Relaxed structures: Fm-3m LaTe(100) on Fm-3m SnTe(110)

4 cells of LaTe(100) on 3 of SnTe(110), with [001] along [001]; the film is strained by +4.0% and −2.0% in the plane and +0.1% along its normal. The learned potential PET-MAD placed the film on the substrate, for up to three pairs of terminations. DFT then relaxed up to 6 Å on each side of the interface, with the rest of the substrate held and the rest of the film rigid, and the same atoms of each slab alone.

The interface (16 La, 30 Sn and 46 Te atoms), relaxed in r2SCAN+rVV10:
92
Lattice="0 6.3372 0 -13.4432 0 0 0 0 48" pbc="T T F"
Te -11.206 6.263 7.443
Te -6.725 6.263 7.443
Te -2.244 6.263 7.443
Sn -11.203 3.332 7.538
Sn -6.722 3.332 7.538
Sn -2.241 3.332 7.538
Sn -13.441 6.334 9.475
Sn -8.96 6.334 9.475
Sn -4.479 6.334 9.475
Te -8.965 3.12 9.55
Te -4.484 3.12 9.55
Te -0.003 3.12 9.55
Te -11.203 0 11.928
Te -6.722 0 11.928
Te -2.24 0 11.928
Sn -11.203 3.169 11.928
Sn -6.722 3.169 11.928
Sn -2.24 3.169 11.928
Sn -8.962 0 14.168
Sn -4.481 0 14.168
Sn 0 0 14.168
Te -8.962 3.169 14.168
Te -4.481 3.169 14.168
Te 0 3.169 14.168
Te -11.203 0 16.409
Te -6.722 0 16.409
Te -2.24 0 16.409
Sn -11.203 3.169 16.409
Sn -6.722 3.169 16.409
Sn -2.24 3.169 16.409
Sn -8.962 0 18.649
Sn -4.481 0 18.649
Sn 0 0 18.649
Te -8.962 3.169 18.649
Te -4.481 3.169 18.649
Te 0 3.169 18.649
Te -11.203 0 20.89
Te -6.722 0 20.89
Te -2.24 0 20.89
Sn -11.203 3.169 20.89
Sn -6.722 3.169 20.89
Sn -2.24 3.169 20.89
Sn -8.949 0.031 22.933
Te -8.952 3.164 23.069
Te -4.447 3.167 23.207
Te -0.019 3.158 23.158
Sn -0.247 6.322 23.235
Sn -4.394 0.01 23.361
Sn -11.189 3.03 25.306
Te -11.181 6.323 25.309
Te -6.662 0.017 25.411
Sn -2.252 3.217 25.42
Sn -6.727 3.305 25.352
Te -2.233 6.325 25.463
Te -4.627 3.147 27.584
Te -9.047 3.164 27.649
Te -13.162 3.164 27.68
Sn -9.421 6.117 27.711
Sn -5.169 0.318 27.901
Sn -12.605 6.046 27.884
La -7.457 1.564 30.056
La -0.586 1.549 30.338
La -10.852 4.513 30.27
La -4.175 4.724 30.309
Te -7.437 4.727 30.844
Te -10.754 1.382 30.877
Te -3.957 1.537 30.88
Te -0.842 4.734 30.859
Te -7.369 1.521 33.828
Te -0.646 1.514 33.848
Te -10.744 4.65 33.852
Te -4.021 4.686 33.867
La -10.724 1.482 34.032
La -4.014 1.516 34.037
La -7.38 4.688 34.017
La -0.657 4.683 34.028
Te -10.736 1.514 37.146
Te -4.015 1.514 37.146
Te -7.376 4.683 37.146
Te -0.654 4.683 37.146
La -7.377 1.514 37.296
La -0.655 1.514 37.296
La -10.737 4.682 37.296
La -4.016 4.682 37.296
La -10.744 1.517 40.212
La -4.023 1.517 40.212
La -7.384 4.686 40.212
La -0.662 4.686 40.212
Te -7.379 1.517 40.625
Te -0.657 1.517 40.625
Te -10.74 4.686 40.625
Te -4.018 4.686 40.625

The strained slab of Fm-3m LaTe(100) alone (16 La and 16 Te atoms), relaxed in r2SCAN+rVV10:
32
Lattice="0 6.3372 0 -13.4432 0 0 0 0 23.04" pbc="T T F"
Te -10.621 1.531 6.47
Te -3.9 1.531 6.471
Te -7.335 4.7 6.469
Te -0.614 4.7 6.471
La -7.237 1.532 6.896
La -0.514 1.532 6.896
La -10.719 4.699 6.897
La -3.999 4.699 6.897
La -10.748 1.534 9.788
La -4.026 1.534 9.788
La -7.21 4.701 9.786
La -0.488 4.701 9.787
Te -7.377 1.532 10.003
Te -0.655 1.532 10.003
Te -10.581 4.702 10.004
Te -3.86 4.702 10.004
Te -10.668 1.536 13.057
Te -3.947 1.536 13.057
Te -7.308 4.705 13.057
Te -0.586 4.705 13.057
La -7.309 1.536 13.207
La -0.587 1.536 13.207
La -10.669 4.705 13.207
La -3.948 4.705 13.207
La -10.676 1.54 16.122
La -3.955 1.54 16.122
La -7.316 4.709 16.122
La -0.594 4.709 16.122
Te -7.311 1.54 16.535
Te -0.589 1.54 16.535
Te -10.672 4.708 16.535
Te -3.95 4.708 16.535
